Relaxed surfaces of Rb2Ba4TeMn5O18 (R-3m)

Miller indices refer to the conventional cell with roughly a = 5.7 Å, c = 43.0 Å. A slab's termination, or an adsorbate's site, needn't be the most stable one. Unless it was free, the lattice is the bulk crystal's, which may come from another functional.

A (01-12) slab (12 Ba, 15 Mn, 54 O, 6 Rb and 3 Te atoms, net moment 9 μB), relaxed in r2SCAN+U:
90
Lattice="5.7312 0 0 0 14.4577 0 0 0 30.3632" pbc="T T F"
O 2.866 9.87 8.18
Ba 0 10.35 8.257
Rb 0 0.489 8.717
O 2.866 0.482 9.048
Ba 2.866 7.427 9.174
O 1.599 12.227 9.193
O 4.132 12.227 9.193
O 0 7.726 9.277
O 1.231 5.092 9.488
O 4.5 5.092 9.488
Mn 2.866 10.708 9.76
Mn 0 3.767 10.044
Te 2.866 13.351 10.139
O 1.397 2.575 10.385
O 4.334 2.575 10.385
Mn 0 6.173 10.355
O 1.437 9.719 10.463
O 4.294 9.719 10.463
Mn 2.866 1.472 10.814
Mn 0 8.553 11.026
O 1.606 14.443 11.148
O 4.125 14.443 11.148
O 1.262 7.183 11.379
O 4.469 7.183 11.379
O 2.866 11.9 11.384
O 0 4.662 11.604
Ba 2.866 4.636 11.715
Rb 0 11.991 11.704
Ba 0 1.729 12.693
O 2.866 1.987 12.656
O 0 9.033 12.879
Ba 2.866 9.256 12.861
Rb 2.866 13.618 13.701
Ba 0 6.402 13.868
O 0 13.733 14.021
O 2.866 6.514 14.101
O 1.623 3.935 14.175
O 4.109 3.935 14.175
O 1.259 11.099 14.212
O 4.473 11.099 14.212
Mn 2.866 2.54 14.554
Mn 0 9.607 14.638
O 1.396 1.4 15.142
O 4.336 1.4 15.142
Mn 2.866 4.957 15.182
O 1.396 8.514 15.221
O 4.336 8.514 15.221
Te 0 12.186 15.182
Mn 0 0.307 15.725
Mn 2.866 7.374 15.81
O 1.623 5.979 16.188
O 4.109 5.979 16.188
O 1.259 13.273 16.151
O 4.473 13.273 16.151
O 2.866 3.4 16.262
O 0 10.639 16.342
Ba 0 3.511 16.495
Rb 2.866 10.754 16.662
Ba 2.866 0.658 17.503
O 0 0.881 17.484
O 2.866 7.927 17.707
Ba 0 8.185 17.671
Ba 2.866 5.278 18.648
Rb 0 12.38 18.659
O 0 5.252 18.759
O 1.262 2.731 18.985
O 4.469 2.731 18.985
O 2.866 12.472 18.979
O 1.606 9.929 19.215
O 4.125 9.929 19.215
Mn 0 1.361 19.337
Mn 2.866 8.442 19.55
O 1.437 0.195 19.901
O 4.294 0.195 19.901
Mn 0 3.741 20.009
O 1.397 7.339 19.978
O 4.334 7.339 19.978
Te 2.866 11.02 20.225
Mn 0 6.146 20.319
Mn 2.866 13.664 20.603
O 1.231 4.821 20.875
O 4.5 4.821 20.875
O 0 2.188 21.086
Ba 2.866 2.487 21.189
O 1.599 12.144 21.17
O 4.132 12.144 21.17
O 2.866 9.432 21.315
Rb 0 9.425 21.646
Ba 0 14.021 22.106
O 2.866 0.044 22.183

A (01-18) slab (12 Ba, 15 Mn, 54 O, 6 Rb and 3 Te atoms, net moment 9 μB), relaxed in r2SCAN+U with the first 34 atoms held:
90
Lattice="5.7312 0 0 0 19.3199 0 0 0 26.7828" pbc="T T F"
O 1.255 6.153 11.601
O 4.476 6.153 11.601
O 1.248 15.781 11.566
O 4.483 15.781 11.566
Mn 0 17.189 11.901
O 1.47 18.465 11.936
O 4.261 18.465 11.936
Mn 2.866 0.392 12.003
Mn 0 7.645 12.01
O 1.396 8.892 12.076
O 4.336 8.892 12.076
Mn 2.866 10.168 12.111
O 1.61 1.885 12.411
O 4.121 1.885 12.411
O 1.617 11.576 12.447
O 4.114 11.576 12.447
Ba 0 13.898 13.348
Rb 0 4.245 13.354
O 2.866 4.242 13.633
O 2.866 13.861 13.606
Te 2.866 2.318 13.814
Ba 2.866 7.098 13.767
O 0 7.236 13.837
Mn 2.866 11.978 13.814
O 0 16.721 13.791
Ba 2.866 16.859 13.861
O 2.866 0.395 13.995
O 2.866 10.095 14.022
Rb 0 0.392 14.274
Ba 0 10.059 14.28
O 1.61 2.752 15.217
O 4.121 2.752 15.217
O 1.617 12.38 15.181
O 4.114 12.38 15.181
O 2.865 9.968 7.467
O 2.866 0.113 7.561
O 1.404 2.331 8.388
O 4.327 2.331 8.388
Mn 0 3.713 8.439
Mn 2.866 1.435 8.467
Mn 2.866 11.176 8.501
O 1.423 12.111 8.508
O 4.31 12.11 8.507
Mn 0 13.493 8.559
O 1.234 5.172 8.774
O 4.497 5.172 8.774
O 1.254 14.873 8.895
O 4.478 14.872 8.895
Rb 2.866 7.587 9.124
Ba 2.866 17.13 9.554
O 0 7.633 9.996
O 0 17.282 10.015
O 2.866 0.734 10.113
Te 0 5.692 10.189
O 2.867 10.5 10.157
Mn 0 15.322 10.204
Ba 0 0.993 10.431
Ba 0 10.623 10.386
O 0 3.817 10.596
Rb 2.866 3.924 10.72
O 0.001 13.499 10.684
Ba 2.866 13.591 10.754
Mn 2.873 4.295 15.639
Mn 2.853 13.794 15.56
O 1.364 15.038 15.57
O 4.333 15.089 15.601
O 1.446 5.522 15.701
O 4.27 5.515 15.689
Mn 5.73 16.303 15.664
Mn 0.043 6.844 15.774
O 4.457 8.233 16.002
O 1.379 17.773 16.047
O 1.241 8.234 16.165
O 4.561 17.815 16.228
Ba 2.808 10.567 16.913
Ba 5.729 3.64 17.124
Rb 2.91 0.927 17.18
O 0.035 10.487 17.222
Ba 5.717 13.258 17.181
O 2.851 13.363 17.33
O 5.659 0.717 17.411
O 2.873 3.977 17.406
Mn 5.428 8.733 17.454
Te 0.269 18.207 17.517
O 5.667 6.76 17.661
O 0.067 16.236 17.651
Ba 2.856 6.684 17.799
Rb 2.946 16.056 18.1
O 4.083 8.88 18.554
O 1.375 18.284 18.965

A (10-14) slab (12 Ba, 15 Mn, 54 O, 6 Rb and 3 Te atoms, net moment 9 μB), relaxed in r2SCAN+U:
90
Lattice="5.7312 0 0 0 15.5523 0 0 0 29.4035" pbc="T T F"
Rb 2.869 0.417 7.822
O 5.619 0.602 8.214
O 4.156 3.045 8.21
O 1.753 10.452 8.324
Ba 2.847 8.035 8.449
O 0.13 8.343 8.408
Mn 5.356 2.438 9.222
Mn 0.386 9.99 9.3
O 1.392 14.054 9.911
O 4.599 13.996 9.972
Te 0.113 15.486 9.988
O 1.279 1.453 10.139
O 1.178 6.295 10.14
O 4.373 6.366 10.081
Mn 5.652 7.726 10.194
Ba 3.014 11.784 10.211
O 4.446 1.315 10.344
Ba 2.708 3.878 10.348
O 5.642 3.863 10.324
O 4.475 9.215 10.258
O 0.15 11.551 10.325
O 1.314 9.033 10.509
Mn 5.618 5.52 11.291
Mn 0.134 13.159 11.264
O 0.127 14.994 11.886
O 5.61 7.267 12.044
Rb 2.954 15.276 12.086
Ba 2.807 7.483 12.234
O 1.558 12.69 12.402
O 1.334 5.02 12.53
O 4.115 5.061 12.461
O 4.49 12.635 12.455
Rb 5.719 2.301 12.726
Ba 0.013 10.145 12.754
O 2.821 2.671 12.853
O 2.923 10.383 12.868
Mn 2.77 4.514 13.619
Mn 2.949 12.14 13.616
O 4.165 0.692 14.545
O 1.652 0.619 14.581
O 4.069 8.426 14.623
O 1.574 8.503 14.573
Ba 0.092 13.863 14.616
Te 2.866 2.112 14.702
O 2.75 6.046 14.687
Mn 2.866 9.888 14.702
O 2.981 13.73 14.716
O 4.079 3.605 14.823
Ba 5.639 5.913 14.788
O 4.157 11.273 14.831
O 1.662 11.351 14.78
O 1.566 3.533 14.858
Mn 2.782 7.636 15.788
Mn 2.962 15.263 15.784
O 2.809 9.393 16.535
O 2.911 1.553 16.55
Ba 5.718 9.632 16.65
Rb 0.013 1.923 16.677
O 1.241 7.141 16.948
O 1.617 14.716 16.943
O 4.397 14.756 16.874
O 4.173 7.087 17.002
Ba 2.924 12.293 17.17
Rb 2.777 4.5 17.318
O 0.121 12.509 17.359
O 5.604 4.783 17.518
Mn 5.597 6.617 18.14
Mn 0.113 14.256 18.112
O 4.417 10.743 18.894
Ba 3.023 0.346 19.056
O 0.089 0.361 19.08
O 1.285 2.909 19.059
O 5.581 8.225 19.078
O 1.256 10.561 19.146
Ba 2.717 7.992 19.193
Mn 0.079 12.05 19.21
O 4.452 2.771 19.265
O 1.359 13.41 19.322
O 4.553 13.482 19.264
Te 5.618 4.29 19.415
O 1.132 5.781 19.432
O 4.34 5.723 19.493
Mn 5.345 9.786 20.104
Mn 0.375 1.786 20.181
O 5.601 11.433 20.996
Ba 2.884 11.741 20.954
O 3.978 9.324 21.079
O 1.575 1.179 21.193
O 0.112 3.622 21.19
Rb 2.862 3.807 21.582
